Relaxed structures: F-43m BAs(110) on P42/m PdS(110)

4 cells of BAs(110) on 1 of PdS(110), with [1-10] along [001]; the film is strained by −2.1% and −4.6% in the plane and +1.6% along its normal. The learned potential PET-MAD placed the film on the substrate, for up to three pairs of terminations. DFT then relaxed up to 6 Å on each side of the interface, with the rest of the substrate held and the rest of the film rigid, and the same atoms of each slab alone.

The interface (56 As, 56 B, 40 Pd and 40 S atoms), relaxed in r2SCAN+rVV10:
192
Lattice="6.6154 0 0 0 9.1186 0 0 0 60.48" pbc="T T F"
S 1.57 5.088 6.947
S 5.042 5.089 6.949
Pd 6.613 3.591 7.992
Pd 0 6.391 7.97
Pd 3.306 5.82 8.32
S 1.782 2.259 8.58
S 4.829 2.256 8.58
Pd 1.551 0.109 9.297
Pd 5.061 0.109 9.297
S 1.702 6.943 9.684
S 4.913 6.941 9.681
Pd 3.307 3.315 10.035
Pd 6.615 5.561 10.567
S 5.066 4.033 11.45
S 1.503 0.569 11.531
S 5.111 0.567 11.532
Pd 6.615 2.309 11.46
S 1.547 4.033 11.452
Pd 3.308 6.835 11.457
Pd 0 8.156 12.499
Pd 3.308 1.248 12.785
S 1.793 6.844 13.227
S 4.823 6.844 13.227
Pd 1.654 4.559 13.748
Pd 4.962 4.559 13.748
S 1.793 2.275 14.268
S 4.823 2.275 14.268
Pd 3.308 7.87 14.71
Pd 0 0.963 14.996
Pd 3.308 2.28 16.027
S 1.515 5.08 16.032
S 5.1 5.08 16.032
Pd 0 6.839 16.027
S 1.515 8.598 16.022
S 5.1 8.598 16.022
Pd 0 3.597 17.059
Pd 3.308 5.808 17.344
S 1.793 2.284 17.786
S 4.823 2.284 17.786
Pd 1.654 0 18.307
Pd 4.962 0 18.307
S 1.793 6.834 18.828
S 4.823 6.834 18.828
Pd 3.308 3.311 19.269
Pd 0 5.522 19.555
S 1.515 0.521 20.591
S 5.1 0.521 20.591
Pd 0 2.28 20.587
S 1.515 4.038 20.582
S 5.1 4.038 20.582
Pd 3.308 6.839 20.587
Pd 0 8.156 21.618
Pd 3.308 1.248 21.904
S 1.793 6.844 22.345
S 4.823 6.844 22.345
Pd 1.654 4.559 22.866
Pd 4.962 4.559 22.866
S 1.793 2.275 23.387
S 4.823 2.275 23.387
Pd 3.308 7.87 23.829
Pd 0 0.939 24.073
Pd 3.307 2.232 25.121
S 1.494 8.558 25.092
S 5.12 8.559 25.093
S 1.547 5.071 25.189
S 5.065 5.072 25.189
Pd 6.614 6.801 25.161
Pd 6.614 3.567 26.145
Pd 3.305 5.838 26.598
S 1.732 2.176 26.829
S 4.88 2.177 26.831
Pd 1.522 9.055 27.348
Pd 5.088 9.056 27.349
S 1.778 6.903 28.039
S 4.83 6.904 28.04
Pd 3.304 3.132 28.269
Pd 6.611 5.425 28.539
S 1.475 3.781 29.457
S 5.131 3.782 29.459
Pd 3.302 7.973 29.726
As 6.609 0.88 30.725
As 3.301 1.198 30.816
B 1.667 4.658 31.078
B 4.937 4.658 31.079
As 6.61 5.827 31.119
As 3.302 5.871 31.143
B 1.75 9.024 31.103
B 4.853 9.024 31.103
B 6.609 2.144 32.589
B 3.301 2.198 32.744
As 1.643 3.361 32.696
As 4.96 3.361 32.696
B 6.609 6.873 32.85
B 3.301 6.812 32.904
As 1.668 7.988 32.856
As 4.935 7.988 32.856
As 3.301 1.127 34.493
As 6.609 1.142 34.45
B 1.639 4.468 34.467
B 4.963 4.468 34.467
As 3.301 5.628 34.523
As 6.609 5.65 34.492
B 1.642 9.108 34.53
B 4.96 9.108 34.53
B 3.301 2.228 36.21
B 6.609 2.228 36.21
As 1.647 3.388 36.209
As 4.955 3.388 36.209
B 3.301 6.787 36.21
B 6.609 6.787 36.21
As 1.647 7.947 36.209
As 4.955 7.947 36.209
As 3.301 1.108 37.926
As 6.609 1.108 37.926
B 1.647 4.507 37.926
B 4.955 4.507 37.926
As 3.301 5.667 37.926
As 6.609 5.667 37.926
B 1.647 9.067 37.926
B 4.955 9.067 37.926
B 3.301 2.228 39.643
B 6.609 2.228 39.643
As 1.647 3.388 39.642
As 4.955 3.388 39.642
B 3.301 6.787 39.643
B 6.609 6.787 39.643
As 1.647 7.947 39.642
As 4.955 7.947 39.642
As 3.301 1.108 41.359
As 6.609 1.108 41.359
B 1.647 4.507 41.36
B 4.955 4.507 41.36
As 3.301 5.667 41.359
As 6.609 5.667 41.359
B 1.647 9.067 41.36
B 4.955 9.067 41.36
B 3.301 2.228 43.077
B 6.609 2.228 43.077
As 1.647 3.388 43.076
As 4.955 3.388 43.076
B 3.301 6.787 43.077
B 6.609 6.787 43.077
As 1.647 7.947 43.076
As 4.955 7.947 43.076
As 3.301 1.108 44.793
As 6.609 1.108 44.793
B 1.647 4.507 44.793
B 4.955 4.507 44.793
As 3.301 5.667 44.793
As 6.609 5.667 44.793
B 1.647 9.067 44.793
B 4.955 9.067 44.793
B 3.301 2.228 46.51
B 6.609 2.228 46.51
As 1.647 3.388 46.509
As 4.955 3.388 46.509
B 3.301 6.787 46.51
B 6.609 6.787 46.51
As 1.647 7.947 46.509
As 4.955 7.947 46.509
As 3.301 1.108 48.226
As 6.609 1.108 48.226
B 1.647 4.507 48.227
B 4.955 4.507 48.227
As 3.301 5.667 48.226
As 6.609 5.667 48.226
B 1.647 9.067 48.227
B 4.955 9.067 48.227
B 3.305 2.23 49.921
B 6.613 2.23 49.921
As 1.651 3.394 49.949
As 4.959 3.394 49.949
B 3.305 6.79 49.921
B 6.613 6.79 49.921
As 1.651 7.954 49.949
As 4.959 7.954 49.949
As 3.304 1.115 51.651
As 6.612 1.115 51.651
B 1.65 4.515 51.688
B 4.958 4.515 51.688
As 3.304 5.674 51.651
As 6.612 5.674 51.651
B 1.65 9.075 51.688
B 4.958 9.075 51.688
B 3.301 2.534 53.034
B 6.609 2.534 53.034
B 3.301 7.093 53.034
B 6.609 7.093 53.034
As 1.648 3.52 53.597
As 4.956 3.52 53.597
As 1.648 8.079 53.597
As 4.956 8.079 53.597

The strained slab of F-43m BAs(110) alone (56 As and 56 B atoms), relaxed in r2SCAN+rVV10:
112
Lattice="6.6154 0 0 0 9.1186 0 0 0 35.84" pbc="T T F"
As 3.296 1.25 6.522
As 6.604 1.25 6.522
As 3.296 5.81 6.522
As 6.604 5.81 6.522
B 1.642 0.257 7.097
B 4.95 0.257 7.097
B 1.642 4.817 7.097
B 4.95 4.816 7.097
B 3.296 2.224 8.453
B 6.604 2.224 8.453
As 1.642 3.385 8.483
As 4.95 3.385 8.483
B 3.296 6.784 8.453
B 6.604 6.784 8.453
As 1.642 7.945 8.483
As 4.95 7.945 8.483
As 3.296 1.105 10.181
As 6.604 1.105 10.182
B 1.643 4.505 10.215
B 4.95 4.505 10.215
As 3.296 5.664 10.181
As 6.604 5.664 10.182
B 1.643 9.064 10.215
B 4.95 9.064 10.215
B 3.296 2.217 11.911
B 6.604 2.217 11.911
As 1.642 3.377 11.911
As 4.95 3.377 11.911
B 3.296 6.777 11.911
B 6.604 6.777 11.911
As 1.642 7.937 11.911
As 4.95 7.937 11.911
As 3.296 1.098 13.627
As 6.604 1.098 13.627
B 1.642 4.497 13.628
B 4.95 4.497 13.628
As 3.296 5.657 13.627
As 6.604 5.657 13.627
B 1.642 9.056 13.628
B 4.95 9.056 13.628
B 3.296 2.217 15.345
B 6.604 2.217 15.345
As 1.642 3.377 15.344
As 4.95 3.377 15.344
B 3.296 6.777 15.345
B 6.604 6.777 15.345
As 1.642 7.937 15.344
As 4.95 7.937 15.344
As 3.296 1.098 17.061
As 6.604 1.098 17.061
B 1.642 4.497 17.061
B 4.95 4.497 17.061
As 3.296 5.657 17.061
As 6.604 5.657 17.061
B 1.642 9.056 17.061
B 4.95 9.056 17.061
B 3.296 2.217 18.778
B 6.604 2.217 18.778
As 1.642 3.377 18.778
As 4.95 3.377 18.778
B 3.296 6.777 18.778
B 6.604 6.777 18.778
As 1.642 7.937 18.778
As 4.95 7.937 18.778
As 3.296 1.098 20.494
As 6.604 1.098 20.494
B 1.642 4.497 20.495
B 4.95 4.497 20.495
As 3.296 5.657 20.494
As 6.604 5.657 20.494
B 1.642 9.056 20.495
B 4.95 9.056 20.495
B 3.296 2.217 22.212
B 6.604 2.217 22.212
As 1.642 3.377 22.211
As 4.95 3.377 22.211
B 3.296 6.777 22.212
B 6.604 6.777 22.212
As 1.642 7.937 22.211
As 4.95 7.937 22.211
As 3.296 1.098 23.928
As 6.604 1.098 23.928
B 1.642 4.497 23.929
B 4.95 4.497 23.929
As 3.296 5.657 23.928
As 6.604 5.657 23.928
B 1.642 9.056 23.929
B 4.95 9.056 23.929
B 3.3 2.22 25.622
B 6.608 2.22 25.622
B 3.3 6.779 25.622
B 6.608 6.779 25.622
As 1.646 3.384 25.651
As 4.954 3.384 25.651
As 1.646 7.943 25.651
As 4.954 7.943 25.651
As 3.299 1.104 27.352
As 6.606 1.104 27.352
B 1.645 4.505 27.39
B 4.953 4.505 27.39
As 3.299 5.663 27.352
As 6.606 5.663 27.352
B 1.645 9.064 27.39
B 4.953 9.064 27.39
B 3.296 2.523 28.736
B 6.604 2.523 28.736
B 3.296 7.083 28.736
B 6.604 7.083 28.736
As 1.643 3.51 29.299
As 4.95 3.51 29.299
As 1.643 8.069 29.299
As 4.95 8.069 29.299
